Relaxed structures from a DFT study of interstitial C near the interface of SiO2 on 4H-SiC(1-100)

They can include metastable forms and reference structures, such as a clean host or a free molecule. Learned potentials proposed many of the starting structures, and made any amorphous part.

A periodic cell (C161H8O138Si224, charge -2), relaxed in HSE06:
531
Lattice="12.3112 10.0772 0 -12.3112 10.0772 0 -0.1149 0.7693 25.09" pbc="T T T"
Si -4.683 5.171 0.201
Si 4.532 5.277 0.189
C -4.54 7.075 0.214
C 7.771 7.072 0.214
C -7.696 7.196 0.167
C 4.614 7.191 0.168
H -9.267 10.029 0.19
H 3.046 10.025 0.184
Si -4.683 15.244 0.199
Si 4.533 15.359 0.184
Si 1.484 5.297 0.338
C 1.498 7.187 0.255
Si 1.485 15.372 0.329
C 1.498 17.262 0.253
Si -1.557 5.146 0.37
C -1.563 7.038 0.379
Si -1.558 15.222 0.371
C -1.562 17.113 0.381
Si 3.032 2.784 1.14
C -3.154 4.541 1.139
Si -9.246 7.763 1.146
Si -6.138 7.772 1.071
Si 3.065 7.761 1.146
Si 6.173 7.768 1.07
Si 6.103 12.768 1.147
Si 3.034 12.863 1.125
C -3.155 14.617 1.14
C -6.231 14.653 1.062
C 6.079 14.655 1.06
Si -0.009 2.648 1.175
Si -3.119 2.696 1.241
C -0.006 4.535 1.189
C 3.041 4.678 1.198
Si -3.09 7.757 1.216
Si -0.025 7.76 1.198
Si 9.222 7.755 1.216
C -9.26 9.63 1.213
C -0.07 9.639 1.209
C 3.052 9.629 1.208
C -6.136 9.655 1.177
C -3.112 9.652 1.198
C 6.176 9.653 1.173
C 9.2 9.651 1.198
Si -0.009 12.726 1.171
Si -6.208 12.768 1.155
Si -3.12 12.773 1.242
C -0.004 14.613 1.186
C 3.041 14.756 1.192
Si -0.024 17.836 1.199
C -0.068 19.714 1.211
C 1.535 2.085 2.041
Si -7.712 10.28 2.039
Si 4.601 10.279 2.033
C -7.754 12.178 2.013
C 1.539 12.164 2.031
C 4.557 12.178 2.005
C -1.561 2.079 2.081
Si -10.803 10.27 2.059
Si -4.639 10.266 2.107
Si -1.581 10.263 2.111
Si 1.508 10.27 2.052
Si 7.672 10.265 2.104
Si 10.731 10.262 2.112
C -4.672 12.162 2.077
C -1.56 12.157 2.078
C 7.638 12.162 2.071
Si -6.196 5.217 2.884
Si -3.125 5.21 2.927
Si 6.117 5.214 2.887
C -6.156 7.115 2.863
C 3.062 7.136 2.927
C 6.157 7.113 2.861
Si -3.125 15.286 2.929
C 3.061 17.214 2.928
Si -0.023 5.198 2.962
Si 3.052 5.248 2.963
C -3.097 7.106 2.959
C -0.019 7.099 2.951
Si -0.021 15.277 2.961
Si 3.052 15.328 2.958
C -3.095 17.182 2.96
C -0.018 17.177 2.953
Si -1.563 2.7 3.844
Si 1.519 2.703 3.826
C -4.663 4.592 3.804
C -1.579 4.587 3.821
C 1.517 4.593 3.847
C 4.593 4.597 3.812
Si -4.641 7.734 3.824
Si -1.557 7.729 3.848
Si 1.52 7.743 3.833
Si 4.611 7.748 3.792
Si 7.671 7.731 3.823
Si -7.701 7.751 3.795
C -10.804 9.632 3.831
C -7.71 9.639 3.813
C 1.508 9.632 3.823
C 4.602 9.638 3.807
Si -7.735 12.783 3.808
Si -4.654 12.78 3.839
Si -1.561 12.778 3.84
Si 1.523 12.782 3.816
Si 4.576 12.785 3.799
Si 7.655 12.781 3.831
C -4.661 14.668 3.807
C -1.577 14.666 3.821
C 1.519 14.672 3.846
C 4.591 14.676 3.808
Si -1.556 17.806 3.85
Si 1.52 17.822 3.837
C -4.636 9.621 3.855
C -1.568 9.618 3.86
C 7.674 9.62 3.852
C 10.744 9.618 3.862
Si -0.023 0.181 4.735
C -0.022 2.077 4.712
Si -9.257 10.259 4.712
Si -6.182 10.262 4.72
Si -3.101 10.256 4.742
Si -0.022 10.258 4.726
Si 3.055 10.258 4.701
Si 6.129 10.26 4.712
Si 9.209 10.255 4.739
C -9.262 12.154 4.7
C -6.194 12.155 4.691
C -3.102 12.153 4.711
C -0.017 12.156 4.699
C 3.051 12.154 4.694
C 6.116 12.154 4.685
C 9.2 12.152 4.707
Si -4.649 5.224 5.59
Si -1.57 5.219 5.603
Si 1.511 5.219 5.624
Si 4.594 5.221 5.593
C -7.709 7.121 5.575
C -4.64 7.115 5.593
C -1.56 7.11 5.611
C 1.516 7.114 5.606
C 4.604 7.118 5.571
C 7.673 7.112 5.591
Si -4.647 15.296 5.596
Si -1.569 15.298 5.605
Si 1.51 15.302 5.624
Si 4.592 15.303 5.588
C -1.558 17.189 5.615
C 1.517 17.195 5.612
Si -0.028 2.698 6.492
C -3.107 4.59 6.476
C -0.039 4.588 6.495
C 3.056 4.59 6.492
Si -6.175 7.745 6.481
Si -3.099 7.74 6.496
Si -0.026 7.734 6.505
Si 3.063 7.734 6.483
Si 6.137 7.737 6.476
C -9.26 9.627 6.483
C -6.176 9.63 6.483
C -3.091 9.627 6.502
C -0.022 9.622 6.49
C 3.052 9.624 6.472
C 6.134 9.626 6.475
C 9.215 9.624 6.5
Si -9.265 12.775 6.477
Si -6.186 12.774 6.466
Si -3.092 12.776 6.488
Si -0.024 12.78 6.473
Si 3.047 12.779 6.468
Si 6.126 12.777 6.455
Si 9.207 12.777 6.48
C -6.184 14.663 6.466
C -3.1 14.666 6.483
C -0.037 14.67 6.498
C 3.057 14.67 6.493
C 6.122 14.665 6.461
Si -3.1 17.813 6.496
Si -0.025 17.817 6.514
Si 3.063 17.819 6.492
C -0.024 19.703 6.502
Si 4.592 10.253 7.35
C 4.591 12.149 7.315
C 7.662 12.15 7.337
C -7.725 12.152 7.322
C -4.637 12.152 7.331
C 1.505 12.15 7.345
C -1.573 2.079 7.364
C 1.506 2.075 7.361
Si -10.797 10.261 7.391
Si -7.72 10.261 7.367
Si -4.634 10.261 7.377
Si -1.55 10.259 7.394
Si 1.512 10.254 7.372
Si 7.674 10.256 7.367
Si 10.752 10.259 7.397
C -1.54 12.158 7.365
C -6.166 7.114 8.243
C 6.147 7.108 8.237
Si -6.182 15.289 8.243
Si 6.123 15.301 8.233
Si -3.1 5.223 8.261
Si -0.045 5.211 8.285
Si 3.057 5.211 8.286
C -3.097 7.114 8.264
C -0.034 7.106 8.279
C 3.065 7.108 8.258
Si -3.1 15.295 8.272
Si -0.049 15.301 8.291
Si 3.055 15.3 8.284
C -3.097 17.189 8.264
C -0.031 17.192 8.291
C 3.064 17.192 8.271
C -4.655 4.587 9.084
C 1.492 4.577 9.144
Si -7.688 7.739 9.149
Si 1.518 7.727 9.145
Si 4.622 7.718 9.137
Si 7.675 7.736 9.147
C -7.714 9.619 9.123
C -4.622 9.626 9.139
C 1.508 9.617 9.143
C 4.598 9.606 9.108
C 7.681 9.623 9.131
Si -7.725 12.775 9.094
Si -4.627 12.769 9.108
Si 1.493 12.766 9.118
Si 4.595 12.777 9.069
Si 7.661 12.777 9.107
C -4.645 14.665 9.102
C 1.493 14.658 9.144
Si -1.572 2.701 9.15
Si 1.5 2.68 9.151
C -1.587 4.594 9.196
C 4.611 4.59 9.155
Si -4.631 7.747 9.151
Si -1.572 7.734 9.185
C -10.802 9.63 9.165
C -1.542 9.621 9.162
C 10.757 9.624 9.168
Si -1.539 12.78 9.156
C -1.58 14.675 9.215
C 4.609 14.665 9.158
Si -1.58 17.815 9.189
Si 1.519 17.825 9.164
C -6.19 12.147 9.906
C -3.067 12.144 9.945
C 3.059 12.114 9.895
C 6.108 12.141 9.937
C -0.057 2.091 10.031
Si 3.063 10.215 9.998
Si -9.245 10.252 10.037
Si -6.172 10.27 9.998
Si -3.082 10.271 10.04
Si 6.13 10.259 9.975
Si 9.218 10.26 10.036
C -9.243 12.143 9.962
C 9.184 12.142 9.989
Si -0.017 10.252 10.076
C 0.001 12.159 10.085
Si -0.023 20.351 10.091
Si -4.659 5.227 10.833
Si 1.49 5.207 10.919
C -7.644 7.104 10.925
C -4.624 7.12 10.924
C 1.525 7.107 10.909
C 4.661 7.102 10.913
C 7.674 7.125 10.922
Si -4.667 15.293 10.869
Si 1.48 15.309 10.913
C 1.521 17.198 10.935
Si -1.58 5.229 11.016
Si 4.649 5.194 10.972
C -1.587 7.121 10.985
Si -1.616 15.307 11.045
Si 4.649 15.294 10.972
C -1.607 17.205 10.99
Si 3.037 12.768 11.591
C 3.041 4.575 11.732
C -6.166 9.656 11.749
C 6.136 9.678 11.732
Si -6.132 12.717 11.678
Si -3.124 12.703 11.742
Si 6.069 12.742 11.692
C 3.034 14.654 11.728
C -3.191 4.546 11.764
Si -0.013 7.726 11.803
Si 3.107 7.678 11.758
Si -6.13 7.805 11.82
Si 6.164 7.804 11.802
C -9.219 9.571 11.805
C 3.076 9.556 11.778
C -3.06 9.655 11.813
C 9.217 9.674 11.825
Si -9.301 12.748 11.755
Si 9.207 12.743 11.76
C -6.108 14.621 11.845
C -3.211 14.591 11.813
C 6.209 14.614 11.838
Si -0.037 17.834 11.808
Si 3.118 17.787 11.779
Si 0.007 2.69 11.864
C -0.041 4.609 11.917
Si -3.122 7.802 11.86
C -0.007 9.598 11.872
Si -0.014 12.811 11.903
C -0.044 14.709 11.919
Si -3.148 17.877 11.859
C -0.029 19.682 11.881
C -4.634 12.118 12.442
C 1.536 1.983 12.504
C -7.718 12.166 12.548
Si 4.593 10.27 12.626
Si 7.649 10.314 12.649
Si -4.635 10.372 12.617
C 1.618 12.118 12.626
C 4.515 12.161 12.57
C 7.6 12.182 12.611
C -1.588 2.063 12.65
Si 1.571 10.213 12.668
Si -10.74 10.28 12.669
Si -7.691 10.287 12.652
C -1.568 12.137 12.662
Si -1.549 10.272 12.763
Si 10.763 10.281 12.774
O -3.612 4.916 13.123
O 3.251 6.921 13.213
O -3.652 14.8 13.197
O 3.288 16.987 13.222
O -0.011 7.044 13.292
O -0.085 17.158 13.305
Si 3.024 5.31 13.416
O -5.915 7.481 13.444
O 6.336 7.549 13.43
Si 2.985 15.403 13.43
O -3.332 7.54 13.49
Si 7.158 14.507 13.497
O -3.378 17.58 13.481
Si 0.115 5.439 13.623
Si -5.251 14.474 13.58
Si 0.08 15.567 13.601
H -1.634 2.478 13.663
H -1.679 12.535 13.679
O 2.121 12.593 13.91
O 7.312 12.895 13.851
H 4.636 9.828 14.033
O -4.679 9.72 14.136
H -7.651 9.828 14.057
Si 3.758 12.847 14.098
Si -7.554 13.026 14.138
O 4.145 4.492 14.24
O 1.614 5.178 14.191
O -10.589 9.661 14.184
O 1.723 9.742 14.213
O 7.619 9.698 14.158
O 1.562 15.312 14.178
Si -4.645 8.11 14.296
Si 7.63 8.064 14.313
O -1.49 9.826 14.349
O 3.997 14.469 14.304
O 10.808 9.86 14.37
O -5.971 13.229 14.405
C 0.663 2.761 14.55
O -5.674 5.093 14.843
O -0.923 15.156 14.799
O -5.478 15.511 14.838
O -0.908 5.184 14.861
O 1.238 2.215 15.362
O -8.244 12.261 15.376
O 4.176 12.168 15.481
Si 1.751 19.089 15.641
O 2.785 7.787 15.74
Si 1.745 9.031 15.655
O 2.766 17.812 15.751
O -4.658 7.843 15.902
O 7.651 7.866 15.924
Si -1.141 9.428 15.876
Si -1.135 19.55 15.902
O 0.225 8.55 15.959
O 0.22 18.659 15.988
Si -6.184 15.338 16.295
Si -0.993 4.745 16.409
O -7.242 6.423 16.431
O 5.099 6.515 16.425
Si -1.008 14.772 16.361
Si 6.095 15.248 16.355
O -1.348 3.171 16.549
O -1.326 13.19 16.47
O -2.362 8.697 16.614
O 9.952 8.729 16.625
O -10.021 10.092 16.739
Si -8.324 7.548 16.805
Si 3.989 7.588 16.815
O 2.249 10.127 16.754
O -0.819 10.715 16.786
O 11.477 10.762 16.819
Si -8.184 12.983 16.823
O -6.932 13.99 16.825
Si 4.165 12.946 16.898
O -7.671 9.043 17.038
O 5.455 13.887 16.952
O 2.87 3.86 17.133
O -2.204 5.523 17.127
O 4.605 9.093 17.09
O 2.92 13.964 17.069
O -2.231 15.542 17.062
O 0.419 4.969 17.206
O -4.905 5.273 17.247
Si -3.826 8.378 17.216
Si 8.498 8.388 17.229
O 0.406 15.023 17.154
O -4.952 15.335 17.315
Si -0.688 2.082 17.543
Si -0.634 12.125 17.464
Si -8.69 10.185 17.656
Si 3.556 10.193 17.718
O 0.914 12.521 17.702
O -8.112 11.691 17.817
Si 1.506 14.023 17.824
Si 1.484 3.963 17.918
O 4.129 11.696 17.933
O 0.823 2.487 17.957
Si -3.548 5.568 18.016
O -4.535 9.67 17.958
O 7.766 9.665 17.976
Si -3.55 15.631 17.996
O 3.269 7.151 18.207
O 3.287 17.224 18.218
O -3.698 7.176 18.336
O -3.655 17.241 18.32
O -1.278 12.225 18.936
O -1.428 2.13 18.974
O -3.466 4.405 19.167
O 3.172 9.631 19.192
O -9.048 9.659 19.154
O -3.426 14.475 19.153
O 1.823 4.426 19.428
O 1.805 14.415 19.364
Si -8.958 8.083 19.535
Si 3.323 8.052 19.548
Si -4.305 10.233 19.492
Si 7.997 10.228 19.51
O -2.738 9.82 19.649
O 9.559 9.802 19.66
O -4.432 11.894 19.776
O 7.867 11.889 19.801
O -7.504 7.809 20.173
O 4.792 7.809 20.169
Si -3.765 13.359 20.305
Si 8.525 13.36 20.327
O -0.622 8.203 20.371
O 2.077 17.793 20.434
O -0.619 18.291 20.374
O 2.066 7.638 20.452
O 6.987 9.342 20.48
O -5.311 9.352 20.469
Si -1.043 12.273 20.534
Si -1.091 2.203 20.555
Si -1.652 9.41 20.765
Si -1.658 19.489 20.773
Si 1.18 4.378 20.901
Si 1.207 14.449 20.861
O 0.149 3.135 20.991
O 0.178 13.211 21.014
O 0.428 15.869 21.031
O -2.452 2.848 21.144
O 0.373 5.778 21.104
Si 0.607 7.382 21.08
Si -6.206 8.107 21.076
Si 6.093 8.091 21.075
O -0.797 10.76 21.068
O 11.491 10.769 21.084
O -2.421 12.905 21.091
Si 0.628 17.479 21.059
O 6.92 6.702 21.25
O -5.383 6.717 21.255
O -4.545 14.284 21.43
O 7.734 14.29 21.439
O 2.427 14.247 21.945
O 2.399 4.143 21.978
O -2.636 8.988 21.968
O 9.673 8.989 21.977
Si -4.531 5.673 22.171
Si -4.526 15.744 22.166
O -3.084 6.438 22.362
O -3.084 16.517 22.357
O -6.814 8.38 22.542
O 5.487 8.356 22.544
O 0.634 7.931 22.585
O 0.648 17.988 22.579
Si -2.938 7.898 23.086
O -9.368 8.987 23.143
O 2.942 8.986 23.144
Si -2.938 17.972 23.088
Si 2.732 4.513 23.515
Si 2.738 14.599 23.496
Si -7.831 8.946 23.636
Si 4.479 8.938 23.636
O -5.007 5.489 23.723
Si 1.414 8.807 23.67
O -11.543 10.307 23.706
O 0.773 10.316 23.71
O -5.002 15.56 23.719
Si 1.414 18.877 23.665
O 4.085 5.42 23.77
O -7.343 10.509 23.766
O 4.975 10.499 23.759
O 4.088 15.508 23.762
O 1.454 5.432 23.93
O -4.306 8.244 23.932
O 8.005 8.241 23.934
O -1.815 10.948 23.917
O 10.499 10.946 23.92
O -4.66 10.979 23.884
O 7.655 10.978 23.883
O 1.455 15.506 23.918
H -1.619 5.503 24.048
H -1.622 15.579 24.048
O -1.663 8.114 24.065
O -1.66 18.186 24.065
Si -0.325 1.038 24.589
O 2.855 3.266 24.584
Si -0.327 11.118 24.588
Si -6.133 11.2 24.58
Si 6.181 11.196 24.576
Si -3.238 11.284 24.626
Si 9.076 11.284 24.626
O 2.86 13.351 24.566
O -0.089 2.654 24.784
O -0.092 12.735 24.781
O -6.344 12.807 24.764
O 5.966 12.803 24.759
O -3.227 12.904 24.83
O 9.087 12.904 24.83
